Relaxed structures from a DFT study of the reaction O-H* + O-Hf(C5H5)(NMe2)2* → (O)2Hf(C5H5)(NMe2)* + HNMe2 (later ligand exchange; following O-H* + HfCp(NMe2)3 → O-Hf(C5H5)(NMe2)2* + HNMe2; the grafted Hf is bonded to one O of the surface) on amorphous SiO2 with 4.1 OH per nm²

They can include metastable forms and reference structures, such as a clean host or a free molecule. Learned potentials proposed many of the starting structures, and made any amorphous part.

A slab (C9H28HfN2O60Si29), relaxed in r2SCAN+rVV10 with the first 34 atoms held:
129
Lattice="12.0481 0 0 -0.1842 12.0409 0 0 0 27.5" pbc="T T F"
H 6.495 8.504 6
H 1.397 2.37 6.221
H 5.891 4.253 6.189
H 11.44 11.547 6.235
O 0.269 11.591 6.618
O 0.771 2.226 6.933
O 8.161 3.645 7.092
H 10.633 4.226 7.212
Si 6.606 3.958 7.436
Si 6.571 8.685 7.449
Si 0.771 0.764 7.654
O 7.192 10.182 7.743
H 2.94 4.14 7.884
Si 9.444 3.98 8.027
O 5.941 2.668 8.148
O 7.549 7.546 8.092
O 5.076 8.57 8.086
O 2.237 0.405 8.21
O 6.488 5.182 8.481
O 9.145 0.083 8.704
O 11.695 0.874 8.784
O 9.067 5.368 8.81
O 3.884 10.753 8.875
O 9.703 2.679 8.951
Si 7.654 6.183 8.968
Si 7.948 10.878 9
Si 3.326 0.06 9.347
Si 10.2 1.178 9.301
Si 4.285 9.267 9.312
O 8.806 9.659 9.647
O 2.968 8.441 9.835
O 6.863 11.426 10.101
O 5.329 9.28 10.562
O 2.308 11.819 10.685
Si 3.021 4.299 9.329
O 3.025 5.894 9.459
O 4.47 1.164 9.659
Si 5.364 2.512 9.665
O 4.389 3.747 9.991
O 1.813 3.596 10.15
O 7.313 6.423 10.532
Si 2.85 7.021 10.573
O 6.53 2.606 10.8
O 10.345 1.095 10.902
Si 9.192 9.469 11.218
O 1.404 6.783 11.268
O 11.729 3.283 11.525
O 10.669 10.006 11.522
O 4.131 7.033 11.583
O 9.038 3.185 11.745
Si 1.296 3.319 11.663
O 8.997 7.956 11.713
Si 7.104 11.49 11.703
Si 10.451 2.377 11.898
Si 4.964 8.402 11.914
Si 7.614 2.435 11.994
Si 7.655 7.072 11.966
Si 1.998 0.283 12.137
O 7.96 0.858 12.066
O 8.166 10.354 12.106
O 1.946 1.919 12.21
O 0.318 11.799 12.374
O 6.407 7.988 12.499
O 1.686 4.579 12.639
Si 1.164 6.13 12.742
O 5.85 11.313 12.709
Si 11.406 10.598 12.833
O 3.98 9.262 12.861
O 7.94 6.014 13.143
O 11.707 6.16 13.338
O 2.75 11.621 13.266
O 10.712 1.864 13.396
O 0.211 9.35 13.4
O 7.134 2.789 13.498
O 1.957 7.193 13.7
H 4.307 3.701 13.931
O 10.336 11.268 13.884
Si 3.361 10.278 13.959
Si 1.155 8.458 14.378
H 7.99 10.343 14.442
Si 5.95 11.273 14.356
Si 10.319 0.742 14.487
Si 8.277 6.352 14.715
O 9.701 7.146 14.741
H 2.641 2.092 14.799
H 3.516 5.015 14.831
O 6.258 0.733 14.904
O 8.793 1.087 14.909
Si 7.378 1.9 14.859
C 4.257 4.208 14.904
Si 11.204 6.569 14.861
O 2.284 9.494 14.889
O 7.121 10.259 14.854
O 4.561 10.711 14.94
H 5.229 4.689 15.078
H 7.008 8.171 15.155
O 7.12 7.243 15.4
O 0.149 7.745 15.429
O 8.551 5.003 15.552
C 2.64 2.654 15.742
H 1.843 3.409 15.67
O 11.321 0.816 15.755
H 7.903 4.291 15.762
O 11.275 5.288 15.845
N 3.923 3.275 15.979
H 10.391 4.906 15.978
O 7.152 2.872 16.107
H 11.427 1.664 16.192
H 2.388 1.963 16.546
H 3.918 5.949 17.125
H 5.28 7.083 17.203
H 4.005 0.321 17.289
Hf 5.474 3.181 17.25
C 4.804 6.228 17.697
H 6.63 0.247 17.78
N 5.722 5.11 17.79
C 4.529 0.936 18.006
H 7.451 6.278 18.093
C 5.914 0.897 18.261
H 7.597 4.6 18.612
C 6.904 5.449 18.559
H 4.473 6.555 18.694
C 3.964 1.95 18.82
H 2.923 2.237 18.852
C 6.211 1.885 19.233
H 7.19 2.105 19.635
C 5.001 2.528 19.59
H 6.654 5.742 19.59
H 4.893 3.329 20.306

A slab (C9H28HfN2O60Si29), relaxed in r2SCAN+rVV10 with the first 34 atoms held:
129
Lattice="12.0481 0 0 -0.1842 12.0409 0 0 0 27.5" pbc="T T F"
H 6.495 8.504 6
H 1.397 2.37 6.221
H 5.891 4.253 6.189
H 11.44 11.547 6.235
O 0.269 11.591 6.618
O 0.771 2.226 6.933
O 8.161 3.645 7.092
H 10.633 4.226 7.212
Si 6.606 3.958 7.436
Si 6.571 8.685 7.449
Si 0.771 0.764 7.654
O 7.192 10.182 7.743
H 2.94 4.14 7.884
Si 9.444 3.98 8.027
O 5.941 2.668 8.148
O 7.549 7.546 8.092
O 5.076 8.57 8.086
O 2.237 0.405 8.21
O 6.488 5.182 8.481
O 9.145 0.083 8.704
O 11.695 0.874 8.784
O 9.067 5.368 8.81
O 3.884 10.753 8.875
O 9.703 2.679 8.951
Si 7.654 6.183 8.968
Si 7.948 10.878 9
Si 3.326 0.06 9.347
Si 10.2 1.178 9.301
Si 4.285 9.267 9.312
O 8.806 9.659 9.647
O 2.968 8.441 9.835
O 6.863 11.426 10.101
O 5.329 9.28 10.562
O 2.308 11.819 10.685
Si 3.02 4.299 9.329
O 3.024 5.895 9.46
O 4.47 1.163 9.659
Si 5.364 2.512 9.666
O 4.388 3.746 9.99
O 1.81 3.6 10.151
O 7.313 6.427 10.531
Si 2.85 7.021 10.574
O 6.532 2.607 10.8
O 10.347 1.096 10.903
Si 9.192 9.469 11.217
O 1.405 6.785 11.271
O 11.73 3.281 11.531
O 10.669 10.01 11.512
O 4.132 7.032 11.583
Si 1.297 3.322 11.665
O 8.998 7.957 11.715
Si 7.104 11.489 11.702
O 9.041 3.181 11.753
Si 10.454 2.374 11.905
Si 4.965 8.401 11.914
Si 7.614 2.434 11.995
Si 7.658 7.071 11.966
Si 2 0.288 12.136
O 7.961 0.856 12.061
O 8.166 10.352 12.107
O 1.951 1.923 12.207
O 0.318 11.807 12.371
O 6.408 7.987 12.501
O 1.687 4.582 12.639
Si 1.164 6.132 12.744
O 5.849 11.313 12.707
Si 11.407 10.602 12.821
O 3.979 9.26 12.86
O 7.946 6.009 13.137
O 11.707 6.169 13.342
O 2.75 11.624 13.265
O 10.721 1.858 13.402
O 0.219 9.357 13.383
O 7.129 2.78 13.499
O 1.958 7.195 13.703
H 4.311 3.73 13.899
O 10.334 11.26 13.879
Si 3.361 10.28 13.955
Si 1.156 8.464 14.369
H 7.968 10.309 14.379
Si 5.948 11.27 14.355
Si 10.313 0.741 14.484
Si 8.287 6.328 14.713
O 9.702 7.139 14.745
H 2.576 2.19 14.801
H 3.582 5.086 14.791
O 7.124 10.258 14.845
O 6.246 0.728 14.908
O 8.778 1.057 14.892
Si 7.372 1.889 14.86
C 4.287 4.247 14.868
Si 11.21 6.577 14.868
O 2.279 9.503 14.887
O 4.56 10.705 14.94
H 5.281 4.685 15.033
H 7.003 8.133 15.154
O 7.124 7.208 15.405
O 0.141 7.774 15.423
O 8.577 4.973 15.53
H 1.842 3.56 15.646
O 11.31 0.944 15.744
C 2.605 2.774 15.731
H 7.927 4.269 15.756
O 11.331 5.322 15.87
N 3.917 3.339 15.952
H 10.494 4.845 15.981
O 7.15 2.86 16.109
H 11.362 0.256 16.409
H 2.319 2.119 16.552
H 3.932 5.989 17.099
Hf 5.461 3.213 17.226
H 5.298 7.118 17.185
H 3.882 0.426 17.29
C 4.819 6.261 17.673
H 6.502 0.246 17.778
N 5.731 5.14 17.758
C 4.431 1.02 18.005
H 7.47 6.292 18.069
C 5.814 0.926 18.258
C 6.915 5.465 18.531
H 7.6 4.611 18.582
H 4.488 6.583 18.672
C 3.909 2.062 18.813
H 2.882 2.395 18.84
C 6.153 1.908 19.223
H 7.141 2.092 19.62
C 4.97 2.602 19.578
H 6.666 5.757 19.563
H 4.896 3.413 20.286

A slab (C9H28HfN2O60Si29), relaxed in r2SCAN+rVV10 with the first 34 atoms held:
129
Lattice="12.0481 0 0 -0.1842 12.0409 0 0 0 27.5" pbc="T T F"
H 6.495 8.504 6
H 1.397 2.37 6.221
H 5.891 4.253 6.189
H 11.44 11.547 6.235
O 0.269 11.591 6.618
O 0.771 2.226 6.933
O 8.161 3.645 7.092
H 10.633 4.226 7.212
Si 6.606 3.958 7.436
Si 6.571 8.685 7.449
Si 0.771 0.764 7.654
O 7.192 10.182 7.743
H 2.94 4.14 7.884
Si 9.444 3.98 8.027
O 5.941 2.668 8.148
O 7.549 7.546 8.092
O 5.076 8.57 8.086
O 2.237 0.405 8.21
O 6.488 5.182 8.481
O 9.145 0.083 8.704
O 11.695 0.874 8.784
O 9.067 5.368 8.81
O 3.884 10.753 8.875
O 9.703 2.679 8.951
Si 7.654 6.183 8.968
Si 7.948 10.878 9
Si 3.326 0.06 9.347
Si 10.2 1.178 9.301
Si 4.285 9.267 9.312
O 8.806 9.659 9.647
O 2.968 8.441 9.835
O 6.863 11.426 10.101
O 5.329 9.28 10.562
O 2.308 11.819 10.685
Si 3.015 4.289 9.327
O 3.006 5.885 9.462
O 4.471 1.164 9.66
Si 5.366 2.514 9.669
O 4.384 3.746 9.989
O 1.805 3.57 10.136
O 7.316 6.418 10.535
Si 2.847 7.02 10.568
O 6.528 2.617 10.81
O 10.346 1.094 10.902
Si 9.196 9.471 11.216
O 1.398 6.796 11.265
O 11.725 3.275 11.54
O 10.68 9.993 11.506
O 4.13 7.027 11.575
Si 1.293 3.304 11.651
O 8.997 7.957 11.712
Si 7.106 11.489 11.706
O 9.037 3.181 11.771
Si 10.447 2.363 11.915
Si 4.959 8.398 11.909
O 7.96 0.859 12.048
Si 7.607 2.433 12.011
Si 7.654 7.08 11.964
Si 2.004 0.277 12.142
O 8.173 10.355 12.102
O 1.943 1.913 12.218
O 0.33 11.78 12.373
O 6.402 7.988 12.495
O 1.703 4.576 12.607
Si 1.173 6.119 12.727
O 5.861 11.318 12.727
O 3.967 9.255 12.848
Si 11.413 10.579 12.822
O 7.945 6.042 13.163
O 11.715 6.125 13.332
O 2.759 11.619 13.271
O 10.718 1.84 13.406
O 0.215 9.319 13.38
O 7.123 2.764 13.52
O 1.962 7.17 13.699
O 10.345 11.236 13.871
Si 3.367 10.272 13.956
Si 1.167 8.445 14.362
Si 5.955 11.271 14.377
Si 10.323 0.706 14.497
H 8.019 10.406 14.517
H 2.462 3.363 14.621
Si 8.277 6.429 14.718
O 9.735 7.157 14.743
O 8.769 0.999 14.85
Si 11.223 6.544 14.847
Si 7.38 1.863 14.876
O 2.285 9.483 14.882
O 7.131 10.253 14.863
O 4.571 10.676 14.938
O 6.239 0.722 14.951
H 0.863 2.953 15.23
H 7.03 8.266 15.155
O 7.146 7.336 15.403
O 0.165 7.727 15.423
C 1.92 3.044 15.515
O 8.43 5.061 15.599
O 11.285 0.783 15.77
H 2.267 2.039 15.792
H 9.365 4.875 15.798
O 11.237 5.259 15.82
H 3.991 4.65 15.919
H 7.543 3.706 16.056
O 7.241 2.784 16.177
H 11.353 1.59 16.35
N 2.11 4 16.608
C 3.52 4.248 16.825
H 4.052 3.322 17.08
Hf 0.311 4.508 17.329
H 3.672 4.964 17.63
H 9.569 3.468 17.72
N 11.524 2.65 17.754
H 9.62 1.723 17.9
H 11.71 7.551 17.897
H 1.279 1.635 18.143
H 2.249 6.898 18.065
C 10.129 2.651 18.187
H 11.877 0.632 18.292
C 0.239 1.632 18.474
C 0.069 6.729 18.466
C 1.435 6.382 18.551
C 11.377 5.786 19.217
H 10.037 2.761 19.277
H 10.302 5.767 19.33
C 1.543 5.228 19.371
H 0.222 1.807 19.559
H 2.455 4.709 19.623
C 0.242 4.864 19.786
H -0.013 4.022 20.411

A slab (C9H28HfN2O60Si29), relaxed in r2SCAN+rVV10 with the first 34 atoms held:
129
Lattice="12.0481 0 0 -0.1842 12.0409 0 0 0 27.5" pbc="T T F"
H 6.495 8.504 6
H 1.397 2.37 6.221
H 5.891 4.253 6.189
H 11.44 11.547 6.236
O 0.269 11.59 6.618
O 0.771 2.226 6.933
O 8.161 3.645 7.092
H 10.634 4.226 7.212
Si 6.606 3.958 7.436
Si 6.571 8.685 7.449
Si 0.771 0.764 7.654
O 7.192 10.182 7.744
H 2.94 4.14 7.884
Si 9.444 3.98 8.027
O 5.941 2.668 8.148
O 7.549 7.546 8.092
O 5.076 8.57 8.086
O 2.237 0.405 8.21
O 6.488 5.182 8.481
O 9.145 0.083 8.704
O 11.695 0.874 8.784
O 9.067 5.368 8.81
O 3.884 10.753 8.875
O 9.703 2.679 8.951
Si 7.654 6.183 8.968
Si 7.948 10.878 9
Si 3.326 0.06 9.346
Si 10.2 1.178 9.301
Si 4.285 9.267 9.312
O 8.806 9.659 9.647
O 2.968 8.441 9.835
O 6.863 11.426 10.101
O 5.329 9.28 10.562
O 2.308 11.819 10.685
Si 3.015 4.289 9.327
O 3.006 5.885 9.462
O 4.471 1.164 9.66
Si 5.366 2.514 9.669
O 4.384 3.746 9.99
O 1.804 3.571 10.136
O 7.317 6.418 10.535
Si 2.847 7.019 10.568
O 6.527 2.617 10.81
O 10.347 1.094 10.902
Si 9.196 9.472 11.215
O 1.397 6.796 11.265
O 11.726 3.276 11.541
O 10.68 9.994 11.506
O 4.13 7.026 11.574
Si 1.293 3.304 11.651
O 8.998 7.958 11.713
Si 7.105 11.489 11.705
O 9.037 3.181 11.772
Si 10.447 2.363 11.915
Si 4.959 8.398 11.909
O 7.96 0.859 12.049
Si 7.607 2.433 12.011
Si 7.655 7.08 11.964
Si 2.005 0.277 12.141
O 8.172 10.355 12.102
O 1.943 1.913 12.218
O 0.33 11.78 12.375
O 6.402 7.987 12.496
O 1.705 4.576 12.607
Si 1.175 6.119 12.727
O 5.861 11.317 12.726
O 3.968 9.255 12.848
Si 11.413 10.58 12.822
O 7.947 6.042 13.163
O 11.717 6.122 13.335
O 2.76 11.62 13.271
O 10.717 1.84 13.407
O 0.214 9.32 13.381
O 7.122 2.766 13.519
O 1.963 7.172 13.697
O 10.344 11.236 13.87
Si 3.367 10.272 13.955
Si 1.167 8.446 14.361
Si 5.955 11.271 14.377
Si 10.321 0.707 14.497
H 8.019 10.406 14.514
H 2.464 3.348 14.631
Si 8.28 6.428 14.718
O 9.739 7.154 14.745
O 6.238 0.722 14.949
O 8.767 1.001 14.851
Si 7.378 1.864 14.875
Si 11.227 6.542 14.85
O 2.285 9.484 14.882
O 7.132 10.254 14.861
O 4.571 10.676 14.938
H 0.846 2.968 15.212
H 7.033 8.266 15.153
O 7.15 7.337 15.403
O 0.167 7.728 15.424
C 1.902 3.025 15.512
O 8.431 5.06 15.599
O 11.282 0.781 15.772
H 2.218 2.006 15.772
H 9.366 4.872 15.797
O 11.245 5.258 15.825
H 4.008 4.578 15.976
H 7.54 3.706 16.057
O 7.235 2.785 16.177
H 11.347 1.588 16.354
N 2.104 3.954 16.625
C 3.516 4.161 16.865
H 4.023 3.215 17.098
Hf 0.31 4.495 17.335
H 9.564 3.49 17.715
H 3.676 4.849 17.693
N 11.507 2.645 17.76
H 9.589 1.743 17.887
H 11.797 7.554 17.896
H 2.311 6.818 18.107
H 1.245 1.608 18.159
C 10.109 2.663 18.182
H 11.829 0.625 18.308
C 0.204 1.62 18.487
C 0.119 6.72 18.471
C 1.472 6.328 18.578
C 11.386 5.801 19.21
H 10.01 2.771 19.272
H 10.309 5.817 19.305
C 1.528 5.171 19.399
H 0.185 1.8 19.571
H 2.419 4.621 19.664
C 0.211 4.85 19.793
H 11.966 4.017 20.415

A slab (C7H21HfNO60Si29), relaxed in r2SCAN+rVV10 with the first 34 atoms held:
119
Lattice="12.0481 0 0 -0.1842 12.0409 0 0 0 27.5" pbc="T T F"
H 6.495 8.504 6
H 1.397 2.37 6.221
H 5.891 4.253 6.189
H 11.44 11.547 6.236
O 0.269 11.59 6.618
O 0.771 2.226 6.933
O 8.161 3.645 7.092
H 10.634 4.226 7.212
Si 6.606 3.958 7.436
Si 6.571 8.685 7.449
Si 0.771 0.764 7.654
O 7.192 10.182 7.744
H 2.94 4.14 7.884
Si 9.444 3.98 8.027
O 5.941 2.668 8.148
O 7.549 7.546 8.092
O 5.076 8.57 8.086
O 2.237 0.405 8.21
O 6.488 5.182 8.481
O 9.145 0.083 8.704
O 11.695 0.874 8.784
O 9.067 5.368 8.81
O 3.884 10.753 8.875
O 9.703 2.679 8.951
Si 7.654 6.183 8.968
Si 7.948 10.878 9
Si 3.326 0.06 9.346
Si 10.2 1.178 9.301
Si 4.285 9.267 9.312
O 8.806 9.659 9.647
O 2.968 8.441 9.835
O 6.863 11.426 10.101
O 5.329 9.28 10.562
O 2.308 11.819 10.685
Si 3.021 4.291 9.319
O 3.037 5.888 9.423
O 4.467 1.164 9.657
Si 5.358 2.515 9.664
O 4.385 3.749 9.988
O 1.814 3.569 10.125
O 7.324 6.412 10.538
Si 2.855 7.007 10.54
O 6.506 2.616 10.811
O 10.338 1.105 10.899
O 1.392 6.751 11.194
Si 9.166 9.493 11.241
O 11.721 3.3 11.487
Si 1.29 3.296 11.636
O 4.127 7.015 11.56
O 10.612 10.052 11.647
O 9.003 3.217 11.699
O 8.988 7.969 11.717
Si 7.076 11.505 11.709
Si 10.421 2.418 11.852
Si 4.954 8.386 11.903
Si 7.596 2.449 11.998
Si 7.653 7.078 11.967
Si 1.992 0.257 12.142
O 7.944 0.873 12.051
O 8.118 10.356 12.115
O 1.915 1.895 12.206
O 0.327 11.751 12.398
O 6.393 7.976 12.492
O 1.713 4.559 12.595
Si 1.164 6.1 12.664
O 5.818 11.353 12.719
O 3.967 9.233 12.854
Si 11.382 10.621 12.953
O 7.947 6.053 13.178
O 11.7 6.09 13.243
O 2.735 11.579 13.269
O 10.644 1.939 13.356
O 7.135 2.802 13.511
O 1.934 7.184 13.612
O 0.095 9.321 13.555
Si 3.338 10.23 13.961
O 10.453 11.394 14.07
Si 1.122 8.376 14.395
Si 5.901 11.314 14.371
Si 10.31 0.901 14.544
H 3.088 2.105 14.693
Si 8.269 6.465 14.73
H 8.003 10.629 14.713
O 8.721 1.007 14.849
Si 11.239 6.364 14.8
O 9.782 7.055 14.778
O 6.178 0.775 14.923
Si 7.343 1.895 14.87
O 2.263 9.421 14.881
O 7.1 10.334 14.879
O 4.534 10.682 14.935
H 3.06 4.553 15.033
H 7.104 8.394 15.089
O 0.213 7.5 15.435
O 7.198 7.47 15.365
H 1.86 1.108 15.494
C 2.496 1.988 15.609
O 11.2 4.955 15.588
O 8.294 5.125 15.669
O 11.166 1.465 15.78
N 1.69 3.173 15.847
H 9.212 4.878 15.868
C 2.516 4.364 15.966
H 7.453 3.745 16.066
O 7.224 2.801 16.182
H 1.908 5.249 16.179
H 3.2 1.803 16.432
Hf 11.83 3.226 16.451
H 3.257 4.263 16.771
H 9.574 4.635 18.282
H 9.631 1.962 18.4
C 10.451 4.025 18.442
C 10.479 2.619 18.523
C 11.778 4.503 18.596
H 0.038 5.537 18.564
C 11.821 2.218 18.721
H 0.125 1.2 18.796
C 0.577 3.385 18.78
H 1.646 3.413 18.928

A slab (C7H21HfNO60Si29), relaxed in r2SCAN+rVV10 with the first 34 atoms held:
119
Lattice="12.0481 0 0 -0.1842 12.0409 0 0 0 27.5" pbc="T T F"
H 6.495 8.504 6
H 1.397 2.37 6.221
H 5.891 4.253 6.189
H 11.44 11.547 6.236
O 0.269 11.59 6.618
O 0.771 2.226 6.933
O 8.161 3.645 7.092
H 10.634 4.226 7.212
Si 6.606 3.958 7.436
Si 6.571 8.685 7.449
Si 0.771 0.764 7.654
O 7.192 10.182 7.744
H 2.94 4.14 7.884
Si 9.444 3.98 8.027
O 5.941 2.668 8.148
O 7.549 7.546 8.092
O 5.076 8.57 8.086
O 2.237 0.405 8.21
O 6.488 5.182 8.481
O 9.145 0.083 8.704
O 11.695 0.874 8.784
O 9.067 5.368 8.81
O 3.884 10.753 8.875
O 9.703 2.679 8.951
Si 7.654 6.183 8.968
Si 7.948 10.878 9
Si 3.326 0.06 9.346
Si 10.2 1.178 9.301
Si 4.285 9.267 9.312
O 8.806 9.659 9.647
O 2.968 8.441 9.835
O 6.863 11.426 10.101
O 5.329 9.28 10.562
O 2.308 11.819 10.685
Si 3.029 4.295 9.318
O 3.063 5.894 9.409
O 4.467 1.163 9.655
Si 5.36 2.512 9.664
O 4.387 3.746 9.99
O 1.818 3.593 10.136
O 7.328 6.414 10.54
Si 2.866 7.004 10.532
O 6.507 2.609 10.808
O 10.332 1.103 10.9
O 1.4 6.734 11.171
Si 9.168 9.49 11.239
O 11.715 3.295 11.474
Si 1.282 3.303 11.637
O 4.131 7.013 11.559
O 10.616 10.053 11.632
O 8.997 3.214 11.7
O 8.989 7.969 11.723
Si 7.076 11.501 11.708
Si 10.414 2.417 11.85
Si 4.954 8.387 11.903
Si 7.589 2.446 12.003
Si 7.655 7.075 11.974
Si 1.99 0.263 12.141
O 7.938 0.87 12.06
O 8.124 10.357 12.114
O 1.913 1.903 12.211
O 0.321 11.765 12.393
O 6.393 7.974 12.495
O 1.675 4.56 12.619
Si 1.146 6.113 12.647
O 5.816 11.33 12.709
O 3.954 9.237 12.84
Si 11.374 10.632 12.941
O 7.951 6.047 13.182
O 11.673 6.147 13.198
O 2.729 11.591 13.278
O 10.646 1.947 13.356
O 7.121 2.804 13.51
O 0.094 9.339 13.544
O 1.923 7.192 13.594
Si 3.336 10.232 13.955
O 10.426 11.398 14.045
Si 1.116 8.388 14.382
Si 5.905 11.294 14.361
Si 10.296 0.904 14.538
Si 8.262 6.431 14.746
H 8.007 10.587 14.661
Si 11.243 6.375 14.773
O 9.771 7.026 14.814
O 6.174 0.755 14.901
O 8.714 1.035 14.861
Si 7.317 1.895 14.872
O 2.26 9.424 14.875
O 7.105 10.316 14.868
O 4.539 10.663 14.929
H 7.102 8.365 15.092
H 2.422 2.062 15.206
H 2.358 4.732 15.45
O 7.19 7.443 15.374
O 0.203 7.518 15.417
O 11.279 4.95 15.517
O 8.245 5.083 15.667
O 11.175 1.445 15.767
H 9.111 4.803 15.998
C 2.132 2.613 16.089
H 7.371 3.728 16.085
O 7.131 2.786 16.183
C 2.098 4.018 16.218
Hf 11.735 3.235 16.457
C 1.705 2.051 17.316
H 1.602 0.997 17.526
C 1.649 4.332 17.523
N 10.291 3.456 17.847
H 1.503 5.327 17.918
H 9.753 1.426 17.951
H 10.604 5.53 18.073
C 1.409 3.113 18.207
C 9.604 2.353 18.504
H 8.526 2.547 18.546
C 10.1 4.701 18.575
H 9.033 4.948 18.645
H 1.065 3.013 19.226
H 9.968 2.212 19.531
H 10.493 4.635 19.599

A slab (C7H21HfNO60Si29), relaxed in r2SCAN+rVV10 with the first 34 atoms held:
119
Lattice="12.0481 0 0 -0.1842 12.0409 0 0 0 27.5" pbc="T T F"
H 6.495 8.504 6
H 1.397 2.37 6.221
H 5.891 4.253 6.189
H 11.44 11.547 6.236
O 0.269 11.59 6.618
O 0.771 2.226 6.933
O 8.161 3.645 7.092
H 10.634 4.226 7.212
Si 6.606 3.958 7.436
Si 6.571 8.685 7.449
Si 0.771 0.764 7.654
O 7.192 10.182 7.744
H 2.94 4.14 7.884
Si 9.444 3.98 8.027
O 5.941 2.668 8.148
O 7.549 7.546 8.092
O 5.076 8.57 8.086
O 2.237 0.405 8.21
O 6.488 5.182 8.481
O 9.145 0.083 8.704
O 11.695 0.874 8.784
O 9.067 5.368 8.81
O 3.884 10.753 8.875
O 9.703 2.679 8.951
Si 7.654 6.183 8.968
Si 7.948 10.878 9
Si 3.326 0.06 9.346
Si 10.2 1.178 9.301
Si 4.285 9.267 9.312
O 8.806 9.659 9.647
O 2.968 8.441 9.835
O 6.863 11.426 10.101
O 5.329 9.28 10.562
O 2.308 11.819 10.685
Si 3.023 4.289 9.316
O 3.033 5.886 9.425
O 4.467 1.164 9.656
Si 5.358 2.514 9.663
O 4.385 3.749 9.989
O 1.812 3.554 10.104
O 7.326 6.412 10.539
Si 2.849 7.007 10.539
O 6.512 2.614 10.801
O 10.335 1.103 10.9
O 1.38 6.755 11.184
Si 9.166 9.496 11.244
O 11.72 3.295 11.476
Si 1.289 3.292 11.614
O 4.121 7.014 11.559
O 9.005 3.211 11.71
O 8.988 7.972 11.718
O 10.605 10.061 11.664
Si 7.071 11.504 11.709
Si 10.423 2.413 11.857
Si 4.95 8.384 11.902
Si 7.593 2.447 11.995
Si 7.654 7.079 11.968
Si 1.991 0.254 12.144
O 7.939 0.871 12.056
O 8.111 10.354 12.116
O 1.91 1.895 12.201
O 0.329 11.745 12.41
O 6.389 7.97 12.493
O 1.718 4.56 12.565
Si 1.159 6.099 12.654
O 5.811 11.345 12.713
O 3.961 9.235 12.847
Si 11.371 10.629 12.976
O 7.958 6.055 13.177
O 11.705 6.058 13.255
O 2.737 11.585 13.276
O 10.663 1.939 13.359
O 7.111 2.806 13.499
O 1.923 7.192 13.593
O 0.07 9.323 13.585
Si 3.334 10.226 13.96
O 10.444 11.414 14.086
Si 1.112 8.37 14.4
Si 5.899 11.303 14.364
Si 10.307 0.927 14.566
H 1.102 2.827 14.682
Si 8.284 6.45 14.733
H 8.006 10.609 14.666
Si 11.265 6.32 14.823
O 9.805 7.009 14.805
O 6.17 0.765 14.913
O 8.713 1.048 14.851
Si 7.316 1.901 14.859
H 2.647 3.636 14.904
O 2.258 9.416 14.877
O 7.105 10.331 14.87
O 4.537 10.666 14.934
H 7.118 8.384 15.088
H 2.485 1.889 15.237
C 1.993 2.866 15.33
O 0.226 7.475 15.441
O 7.224 7.464 15.374
O 11.239 4.906 15.603
O 8.281 5.102 15.662
O 11.143 1.497 15.807
H 9.194 4.835 15.855
H 7.391 3.756 16.038
O 7.146 2.816 16.162
N 1.629 3.165 16.709
Hf 11.687 3.228 16.68
H 3.485 4.019 17.199
H 3.335 2.306 17.6
C 2.787 3.256 17.565
H 8.809 3.113 17.919
C 9.812 3.248 18.301
H 10.099 5.457 18.251
C 10.492 4.478 18.482
H 2.495 3.525 18.579
H 10.469 1.152 18.662
C 10.684 2.208 18.709
C 11.787 4.199 18.969
C 11.903 2.79 19.114
H 0.507 4.927 19.18
H 0.727 2.256 19.458
